Relaxed structures from a DFT study of atomic H adsorbed on Ir(111) precovered with 5.8 CO per nm²

They can include metastable forms and reference structures, such as a clean host or a free molecule. Learned potentials proposed many of the starting structures, and made any amorphous part.

A slab (C6HIr96O6), relaxed in rev-vdW-DF2 with the first 64 atoms held:
109
Lattice="10.9144 0 0 -5.4572 9.4522 0 0 0 27.5" pbc="T T F"
Ir 1.364 0.788 6
Ir 4.093 0.788 6
Ir 6.822 0.788 6
Ir 9.55 0.788 6
Ir 0 3.151 6
Ir 2.729 3.151 6
Ir 5.457 3.151 6
Ir 8.186 3.151 6
Ir -1.364 5.514 6
Ir 1.364 5.514 6
Ir 4.093 5.514 6
Ir 6.822 5.514 6
Ir -2.729 7.877 6
Ir 0 7.877 6
Ir 2.729 7.877 6
Ir 5.457 7.877 6
Ir 0 0 8.228
Ir 2.729 0 8.228
Ir 5.457 0 8.228
Ir 8.186 0 8.228
Ir -1.364 2.363 8.228
Ir 1.364 2.363 8.228
Ir 4.093 2.363 8.228
Ir 6.822 2.363 8.228
Ir -2.729 4.726 8.228
Ir 0 4.726 8.228
Ir 2.729 4.726 8.228
Ir 5.457 4.726 8.228
Ir -4.093 7.089 8.228
Ir -1.364 7.089 8.228
Ir 1.364 7.089 8.228
Ir 4.093 7.089 8.228
Ir 0 1.575 10.456
Ir 2.729 1.575 10.456
Ir 5.457 1.575 10.456
Ir 8.186 1.575 10.456
Ir -1.364 3.938 10.456
Ir 1.364 3.938 10.456
Ir 4.093 3.938 10.456
Ir 6.822 3.938 10.456
Ir -2.729 6.301 10.456
Ir 0 6.301 10.456
Ir 2.729 6.301 10.456
Ir 5.457 6.301 10.456
Ir -4.093 8.665 10.456
Ir -1.364 8.665 10.456
Ir 1.364 8.665 10.456
Ir 4.093 8.665 10.456
Ir 1.364 0.788 12.684
Ir 4.093 0.788 12.684
Ir 6.822 0.788 12.684
Ir 9.55 0.788 12.684
Ir 0 3.151 12.684
Ir 2.729 3.151 12.684
Ir 5.457 3.151 12.684
Ir 8.186 3.151 12.684
Ir -1.364 5.514 12.684
Ir 1.364 5.514 12.684
Ir 4.093 5.514 12.684
Ir 6.822 5.514 12.684
Ir -2.729 7.877 12.684
Ir 0 7.877 12.684
Ir 2.729 7.877 12.684
Ir 5.457 7.877 12.684
Ir 2.751 0.011 14.923
Ir 5.453 0.002 14.925
Ir 4.095 2.339 14.924
Ir -1.362 2.37 14.897
Ir 1.377 2.356 14.893
Ir 6.819 2.355 14.898
Ir -2.716 4.718 14.903
Ir -0.004 4.721 14.897
Ir 2.735 4.727 14.897
Ir 5.454 4.722 14.891
Ir -4.091 7.094 14.891
Ir -1.359 7.095 14.898
Ir 1.376 7.091 14.899
Ir 4.084 7.095 14.936
Ir -5.455 9.446 14.897
Ir 2.733 9.441 14.899
Ir 0.005 1.571 17.042
Ir 8.204 1.578 17.045
Ir 1.371 3.936 17.042
Ir 0.007 6.285 17.045
Ir 4.106 3.94 17.051
Ir 6.824 3.922 17.076
Ir -2.713 6.308 17.075
Ir 5.471 6.294 17.087
Ir -4.087 8.652 17.051
Ir 1.383 8.654 17.064
Ir 2.699 1.592 17.306
Ir 5.503 1.586 17.285
Ir -1.338 3.924 17.3
Ir 2.725 6.277 17.29
Ir -1.351 8.62 17.285
Ir 4.113 8.68 17.29
H 6.835 5.504 18.137
C 2.501 1.706 19.137
C 5.709 1.69 19.119
C -1.32 3.915 19.145
C 2.629 6.119 19.128
C -1.337 8.39 19.119
C 4.201 8.842 19.128
O 2.374 1.779 20.284
O 5.842 1.756 20.265
O -1.307 3.91 20.301
O 2.571 6.014 20.278
O -1.328 8.242 20.265
O 4.264 8.944 20.278

A slab (C6HIr96O6), relaxed in rev-vdW-DF2 with the first 64 atoms held:
109
Lattice="10.9144 0 0 -5.4572 9.4522 0 0 0 27.5" pbc="T T F"
Ir 1.364 0.788 6
Ir 4.093 0.788 6
Ir 6.822 0.788 6
Ir 9.55 0.788 6
Ir 0 3.151 6
Ir 2.729 3.151 6
Ir 5.457 3.151 6
Ir 8.186 3.151 6
Ir -1.364 5.514 6
Ir 1.364 5.514 6
Ir 4.093 5.514 6
Ir 6.822 5.514 6
Ir -2.729 7.877 6
Ir 0 7.877 6
Ir 2.729 7.877 6
Ir 5.457 7.877 6
Ir 0 0 8.228
Ir 2.729 0 8.228
Ir 5.457 0 8.228
Ir 8.186 0 8.228
Ir -1.364 2.363 8.228
Ir 1.364 2.363 8.228
Ir 4.093 2.363 8.228
Ir 6.822 2.363 8.228
Ir -2.729 4.726 8.228
Ir 0 4.726 8.228
Ir 2.729 4.726 8.228
Ir 5.457 4.726 8.228
Ir -4.093 7.089 8.228
Ir -1.364 7.089 8.228
Ir 1.364 7.089 8.228
Ir 4.093 7.089 8.228
Ir 0 1.575 10.456
Ir 2.729 1.575 10.456
Ir 5.457 1.575 10.456
Ir 8.186 1.575 10.456
Ir -1.364 3.938 10.456
Ir 1.364 3.938 10.456
Ir 4.093 3.938 10.456
Ir 6.822 3.938 10.456
Ir -2.729 6.301 10.456
Ir 0 6.301 10.456
Ir 2.729 6.301 10.456
Ir 5.457 6.301 10.456
Ir -4.093 8.665 10.456
Ir -1.364 8.665 10.456
Ir 1.364 8.665 10.456
Ir 4.093 8.665 10.456
Ir 1.364 0.788 12.684
Ir 4.093 0.788 12.684
Ir 6.822 0.788 12.684
Ir 9.55 0.788 12.684
Ir 0 3.151 12.684
Ir 2.729 3.151 12.684
Ir 5.457 3.151 12.684
Ir 8.186 3.151 12.684
Ir -1.364 5.514 12.684
Ir 1.364 5.514 12.684
Ir 4.093 5.514 12.684
Ir 6.822 5.514 12.684
Ir -2.729 7.877 12.684
Ir 0 7.877 12.684
Ir 2.729 7.877 12.684
Ir 5.457 7.877 12.684
Ir 2.733 0.006 14.9
Ir 5.462 0.011 14.906
Ir -1.364 2.37 14.894
Ir 1.375 2.361 14.894
Ir 4.096 2.353 14.925
Ir 6.819 2.367 14.903
Ir -2.717 4.736 14.927
Ir -0.01 4.719 14.899
Ir 2.736 4.73 14.9
Ir 5.464 4.729 14.896
Ir -1.37 7.085 14.903
Ir 1.377 7.085 14.902
Ir 4.09 7.09 14.945
Ir 6.821 7.083 14.906
Ir 2.742 9.44 14.896
Ir 5.456 9.437 14.896
Ir 0.011 1.566 17.036
Ir 8.198 1.574 17.04
Ir 1.372 3.934 17.048
Ir 0.01 6.306 17.048
Ir -4.079 8.671 17.045
Ir 4.11 3.936 17.055
Ir 6.815 3.93 17.06
Ir 5.473 6.276 17.125
Ir -1.344 8.654 17.055
Ir 1.362 8.652 17.059
Ir 2.714 1.569 17.302
Ir 5.495 1.566 17.301
Ir -1.339 3.912 17.297
Ir -2.717 6.324 17.303
Ir 2.713 6.274 17.295
Ir 4.104 8.69 17.295
H 5.46 6.218 18.727
C 2.541 1.568 19.14
C 5.681 1.564 19.137
C -1.245 3.736 19.133
C 2.598 6.129 19.132
C -2.72 6.494 19.139
C 4.192 8.857 19.132
O 2.43 1.57 20.29
O 5.805 1.565 20.287
O -1.183 3.616 20.281
O 2.532 6.036 20.282
O -2.723 6.605 20.289
O 4.255 8.957 20.281

A slab (C6HIr96O6), relaxed in rev-vdW-DF2 with the first 64 atoms held:
109
Lattice="10.9144 0 0 -5.4572 9.4522 0 0 0 27.5" pbc="T T F"
Ir 1.364 0.788 6
Ir 4.093 0.788 6
Ir 6.822 0.788 6
Ir 9.55 0.788 6
Ir 0 3.151 6
Ir 2.729 3.151 6
Ir 5.457 3.151 6
Ir 8.186 3.151 6
Ir -1.364 5.514 6
Ir 1.364 5.514 6
Ir 4.093 5.514 6
Ir 6.822 5.514 6
Ir -2.729 7.877 6
Ir 0 7.877 6
Ir 2.729 7.877 6
Ir 5.457 7.877 6
Ir 0 0 8.228
Ir 2.729 0 8.228
Ir 5.457 0 8.228
Ir 8.186 0 8.228
Ir -1.364 2.363 8.228
Ir 1.364 2.363 8.228
Ir 4.093 2.363 8.228
Ir 6.822 2.363 8.228
Ir -2.729 4.726 8.228
Ir 0 4.726 8.228
Ir 2.729 4.726 8.228
Ir 5.457 4.726 8.228
Ir -4.093 7.089 8.228
Ir -1.364 7.089 8.228
Ir 1.364 7.089 8.228
Ir 4.093 7.089 8.228
Ir 0 1.575 10.456
Ir 2.729 1.575 10.456
Ir 5.457 1.575 10.456
Ir 8.186 1.575 10.456
Ir -1.364 3.938 10.456
Ir 1.364 3.938 10.456
Ir 4.093 3.938 10.456
Ir 6.822 3.938 10.456
Ir -2.729 6.301 10.456
Ir 0 6.301 10.456
Ir 2.729 6.301 10.456
Ir 5.457 6.301 10.456
Ir -4.093 8.665 10.456
Ir -1.364 8.665 10.456
Ir 1.364 8.665 10.456
Ir 4.093 8.665 10.456
Ir 1.364 0.788 12.684
Ir 4.093 0.788 12.684
Ir 6.822 0.788 12.684
Ir 9.55 0.788 12.684
Ir 0 3.151 12.684
Ir 2.729 3.151 12.684
Ir 5.457 3.151 12.684
Ir 8.186 3.151 12.684
Ir -1.364 5.514 12.684
Ir 1.364 5.514 12.684
Ir 4.093 5.514 12.684
Ir 6.822 5.514 12.684
Ir -2.729 7.877 12.684
Ir 0 7.877 12.684
Ir 2.729 7.877 12.684
Ir 5.457 7.877 12.684
Ir 2.728 0.001 14.899
Ir -1.36 2.363 14.897
Ir 1.374 2.359 14.899
Ir 4.082 2.359 14.901
Ir 6.832 2.365 14.893
Ir -2.713 4.742 14.928
Ir -0.007 4.724 14.902
Ir 2.731 4.737 14.894
Ir 5.463 4.739 14.892
Ir -1.363 7.078 14.9
Ir 1.38 7.095 14.921
Ir 6.82 7.083 14.905
Ir 0.007 9.441 14.891
Ir 2.733 9.426 14.924
Ir 5.451 9.438 14.898
Ir 4.083 7.095 14.95
Ir 0.019 1.568 17.042
Ir 1.376 3.928 17.048
Ir 4.12 3.916 17.046
Ir -4.074 8.677 17.043
Ir -1.363 8.662 17.042
Ir 5.473 1.591 17.052
Ir 8.175 1.59 17.05
Ir 6.812 3.911 17.059
Ir 0.005 6.291 17.051
Ir 5.476 6.27 17.122
Ir 2.742 1.573 17.306
Ir -1.341 3.907 17.303
Ir 2.729 6.25 17.294
Ir -2.717 6.319 17.306
Ir 1.333 8.684 17.301
Ir 4.13 8.689 17.286
H 5.482 6.192 18.723
C -1.242 3.738 19.139
C 2.678 6.025 19.126
C -2.72 6.503 19.141
C 1.122 8.793 19.132
C 4.316 8.825 19.121
C 2.745 1.562 19.151
O 2.747 1.554 20.306
O -1.177 3.623 20.287
O 2.651 5.881 20.272
O -2.725 6.623 20.29
O 0.984 8.863 20.277
O 4.436 8.905 20.267

A slab (C6HIr96O6), relaxed in rev-vdW-DF2 with the first 64 atoms held:
109
Lattice="10.9144 0 0 -5.4572 9.4522 0 0 0 27.5" pbc="T T F"
Ir 1.364 0.788 6
Ir 4.093 0.788 6
Ir 6.822 0.788 6
Ir 9.55 0.788 6
Ir 0 3.151 6
Ir 2.729 3.151 6
Ir 5.457 3.151 6
Ir 8.186 3.151 6
Ir -1.364 5.514 6
Ir 1.364 5.514 6
Ir 4.093 5.514 6
Ir 6.822 5.514 6
Ir -2.729 7.877 6
Ir 0 7.877 6
Ir 2.729 7.877 6
Ir 5.457 7.877 6
Ir 0 0 8.228
Ir 2.729 0 8.228
Ir 5.457 0 8.228
Ir 8.186 0 8.228
Ir -1.364 2.363 8.228
Ir 1.364 2.363 8.228
Ir 4.093 2.363 8.228
Ir 6.822 2.363 8.228
Ir -2.729 4.726 8.228
Ir 0 4.726 8.228
Ir 2.729 4.726 8.228
Ir 5.457 4.726 8.228
Ir -4.093 7.089 8.228
Ir -1.364 7.089 8.228
Ir 1.364 7.089 8.228
Ir 4.093 7.089 8.228
Ir 0 1.575 10.456
Ir 2.729 1.575 10.456
Ir 5.457 1.575 10.456
Ir 8.186 1.575 10.456
Ir -1.364 3.938 10.456
Ir 1.364 3.938 10.456
Ir 4.093 3.938 10.456
Ir 6.822 3.938 10.456
Ir -2.729 6.301 10.456
Ir 0 6.301 10.456
Ir 2.729 6.301 10.456
Ir 5.457 6.301 10.456
Ir -4.093 8.665 10.456
Ir -1.364 8.665 10.456
Ir 1.364 8.665 10.456
Ir 4.093 8.665 10.456
Ir 1.364 0.788 12.684
Ir 4.093 0.788 12.684
Ir 6.822 0.788 12.684
Ir 9.55 0.788 12.684
Ir 0 3.151 12.684
Ir 2.729 3.151 12.684
Ir 5.457 3.151 12.684
Ir 8.186 3.151 12.684
Ir -1.364 5.514 12.684
Ir 1.364 5.514 12.684
Ir 4.093 5.514 12.684
Ir 6.822 5.514 12.684
Ir -2.729 7.877 12.684
Ir 0 7.877 12.684
Ir 2.729 7.877 12.684
Ir 5.457 7.877 12.684
Ir -0.001 0.014 14.899
Ir 8.196 0.011 14.896
Ir 1.358 2.363 14.899
Ir 4.094 2.371 14.896
Ir 6.838 2.366 14.9
Ir -2.718 4.712 14.901
Ir 0.001 4.714 14.903
Ir 2.737 4.727 14.921
Ir 5.449 4.712 14.909
Ir -1.359 7.094 14.9
Ir 1.373 7.081 14.896
Ir 4.083 7.077 14.906
Ir 6.819 7.083 14.894
Ir -0.004 9.445 14.895
Ir -2.718 9.451 14.895
Ir -1.359 2.361 14.964
Ir 2.748 1.57 17.043
Ir 5.459 1.565 17.038
Ir 0.01 6.303 17.049
Ir 1.368 8.659 17.042
Ir 1.375 3.934 17.057
Ir 6.821 3.921 17.079
Ir -2.714 6.322 17.066
Ir 5.461 6.328 17.08
Ir -4.084 8.645 17.052
Ir 4.115 8.647 17.052
Ir 0.053 1.542 17.302
Ir 8.16 1.545 17.289
Ir 4.101 3.906 17.295
Ir -1.342 3.966 17.282
Ir 2.722 6.324 17.298
Ir -1.354 8.661 17.307
H 6.801 5.536 18.122
C 0.264 1.422 19.133
C 7.972 1.417 19.124
C 4.173 3.742 19.133
C -1.326 4.187 19.118
C 2.622 6.47 19.136
C -1.339 8.668 19.151
O 0.395 1.347 20.279
O 7.859 1.337 20.272
O 4.22 3.633 20.282
O -1.316 4.317 20.266
O 2.554 6.565 20.286
O -1.328 8.672 20.307

A slab (C6HIr96O6), relaxed in rev-vdW-DF2 with the first 64 atoms held:
109
Lattice="10.9144 0 0 -5.4572 9.4522 0 0 0 27.5" pbc="T T F"
Ir 1.364 0.788 6
Ir 4.093 0.788 6
Ir 6.822 0.788 6
Ir 9.55 0.788 6
Ir 0 3.151 6
Ir 2.729 3.151 6
Ir 5.457 3.151 6
Ir 8.186 3.151 6
Ir -1.364 5.514 6
Ir 1.364 5.514 6
Ir 4.093 5.514 6
Ir 6.822 5.514 6
Ir -2.729 7.877 6
Ir 0 7.877 6
Ir 2.729 7.877 6
Ir 5.457 7.877 6
Ir 0 0 8.228
Ir 2.729 0 8.228
Ir 5.457 0 8.228
Ir 8.186 0 8.228
Ir -1.364 2.363 8.228
Ir 1.364 2.363 8.228
Ir 4.093 2.363 8.228
Ir 6.822 2.363 8.228
Ir -2.729 4.726 8.228
Ir 0 4.726 8.228
Ir 2.729 4.726 8.228
Ir 5.457 4.726 8.228
Ir -4.093 7.089 8.228
Ir -1.364 7.089 8.228
Ir 1.364 7.089 8.228
Ir 4.093 7.089 8.228
Ir 0 1.575 10.456
Ir 2.729 1.575 10.456
Ir 5.457 1.575 10.456
Ir 8.186 1.575 10.456
Ir -1.364 3.938 10.456
Ir 1.364 3.938 10.456
Ir 4.093 3.938 10.456
Ir 6.822 3.938 10.456
Ir -2.729 6.301 10.456
Ir 0 6.301 10.456
Ir 2.729 6.301 10.456
Ir 5.457 6.301 10.456
Ir -4.093 8.665 10.456
Ir -1.364 8.665 10.456
Ir 1.364 8.665 10.456
Ir 4.093 8.665 10.456
Ir 1.364 0.788 12.684
Ir 4.093 0.788 12.684
Ir 6.822 0.788 12.684
Ir 9.55 0.788 12.684
Ir 0 3.151 12.684
Ir 2.729 3.151 12.684
Ir 5.457 3.151 12.684
Ir 8.186 3.151 12.684
Ir -1.364 5.514 12.684
Ir 1.364 5.514 12.684
Ir 4.093 5.514 12.684
Ir 6.822 5.514 12.684
Ir -2.729 7.877 12.684
Ir 0 7.877 12.684
Ir 2.729 7.877 12.684
Ir 5.457 7.877 12.684
Ir 5.443 0.006 14.92
Ir 4.095 2.34 14.917
Ir -1.354 2.374 14.902
Ir 1.381 2.353 14.893
Ir 6.817 2.359 14.893
Ir -2.715 4.723 14.906
Ir -0.004 4.721 14.899
Ir 2.733 4.727 14.898
Ir 5.463 4.72 14.889
Ir -4.083 7.101 14.906
Ir -1.365 7.101 14.9
Ir 1.369 7.084 14.896
Ir 4.091 7.077 14.901
Ir -5.437 9.447 14.895
Ir 2.727 9.45 14.884
Ir 2.741 0.003 14.971
Ir 8.218 1.556 17.046
Ir 1.373 3.947 17.044
Ir 4.107 3.946 17.049
Ir 0.015 6.279 17.047
Ir 4.079 8.673 17.047
Ir -0.009 1.568 17.052
Ir 6.827 3.923 17.075
Ir -2.692 6.287 17.072
Ir 5.446 6.285 17.073
Ir 1.409 8.66 17.056
Ir 2.712 1.614 17.297
Ir 5.514 1.588 17.277
Ir -1.338 3.918 17.301
Ir 2.742 6.299 17.308
Ir -1.323 8.619 17.282
Ir -4.127 8.652 17.279
H 6.815 5.496 18.121
C 5.745 1.716 19.108
C 2.603 1.843 19.127
C -1.317 3.903 19.146
C -1.191 8.406 19.114
C -4.35 8.528 19.111
C 2.741 6.292 19.152
O 5.895 1.798 20.251
O 2.535 1.981 20.273
O -1.305 3.892 20.302
O 2.747 6.285 20.307
O -1.113 8.275 20.261
O -4.484 8.451 20.257

A slab (C6Ir96O6), relaxed in rev-vdW-DF2 with the first 64 atoms held:
108
Lattice="10.9144 0 0 -5.4572 9.4522 0 0 0 27.5" pbc="T T F"
Ir 1.364 0.788 6
Ir 4.093 0.788 6
Ir 6.822 0.788 6
Ir 9.55 0.788 6
Ir 0 3.151 6
Ir 2.729 3.151 6
Ir 5.457 3.151 6
Ir 8.186 3.151 6
Ir -1.364 5.514 6
Ir 1.364 5.514 6
Ir 4.093 5.514 6
Ir 6.822 5.514 6
Ir -2.729 7.877 6
Ir 0 7.877 6
Ir 2.729 7.877 6
Ir 5.457 7.877 6
Ir 0 0 8.228
Ir 2.729 0 8.228
Ir 5.457 0 8.228
Ir 8.186 0 8.228
Ir -1.364 2.363 8.228
Ir 1.364 2.363 8.228
Ir 4.093 2.363 8.228
Ir 6.822 2.363 8.228
Ir -2.729 4.726 8.228
Ir 0 4.726 8.228
Ir 2.729 4.726 8.228
Ir 5.457 4.726 8.228
Ir -4.093 7.089 8.228
Ir -1.364 7.089 8.228
Ir 1.364 7.089 8.228
Ir 4.093 7.089 8.228
Ir 0 1.575 10.456
Ir 2.729 1.575 10.456
Ir 5.457 1.575 10.456
Ir 8.186 1.575 10.456
Ir -1.364 3.938 10.456
Ir 1.364 3.938 10.456
Ir 4.093 3.938 10.456
Ir 6.822 3.938 10.456
Ir -2.729 6.301 10.456
Ir 0 6.301 10.456
Ir 2.729 6.301 10.456
Ir 5.457 6.301 10.456
Ir -4.093 8.665 10.456
Ir -1.364 8.665 10.456
Ir 1.364 8.665 10.456
Ir 4.093 8.665 10.456
Ir 1.364 0.788 12.684
Ir 4.093 0.788 12.684
Ir 6.822 0.788 12.684
Ir 9.55 0.788 12.684
Ir 0 3.151 12.684
Ir 2.729 3.151 12.684
Ir 5.457 3.151 12.684
Ir 8.186 3.151 12.684
Ir -1.364 5.514 12.684
Ir 1.364 5.514 12.684
Ir 4.093 5.514 12.684
Ir 6.822 5.514 12.684
Ir -2.729 7.877 12.684
Ir 0 7.877 12.684
Ir 2.729 7.877 12.684
Ir 5.457 7.877 12.684
Ir 2.739 0.012 14.9
Ir 5.464 0.008 14.909
Ir 4.094 2.346 14.923
Ir -1.363 2.369 14.896
Ir 1.376 2.361 14.895
Ir 6.822 2.359 14.899
Ir -2.713 4.732 14.926
Ir -0.009 4.718 14.9
Ir 2.733 4.727 14.9
Ir 5.461 4.723 14.891
Ir -4.089 7.086 14.897
Ir -1.37 7.083 14.908
Ir 1.376 7.083 14.906
Ir 4.085 7.092 14.927
Ir 2.741 9.441 14.899
Ir 5.456 9.441 14.895
Ir 0.01 1.565 17.037
Ir 8.2 1.573 17.044
Ir -4.08 8.663 17.043
Ir 1.373 3.935 17.05
Ir 4.117 3.943 17.056
Ir 6.808 3.939 17.061
Ir 0.011 6.306 17.056
Ir 5.475 6.274 17.064
Ir -1.343 8.652 17.057
Ir 1.364 8.651 17.063
Ir 2.714 1.569 17.301
Ir 5.497 1.568 17.301
Ir -1.339 3.912 17.296
Ir -2.731 6.319 17.305
Ir 2.727 6.274 17.291
Ir 4.111 8.678 17.291
C 2.534 1.572 19.138
C 5.678 1.569 19.137
C -1.247 3.746 19.133
C 2.647 6.117 19.129
C -2.817 6.471 19.141
C 4.219 8.833 19.129
O 2.417 1.577 20.288
O 5.797 1.572 20.287
O -1.187 3.635 20.282
O 2.599 6.013 20.279
O -2.876 6.569 20.291
O 4.295 8.932 20.278
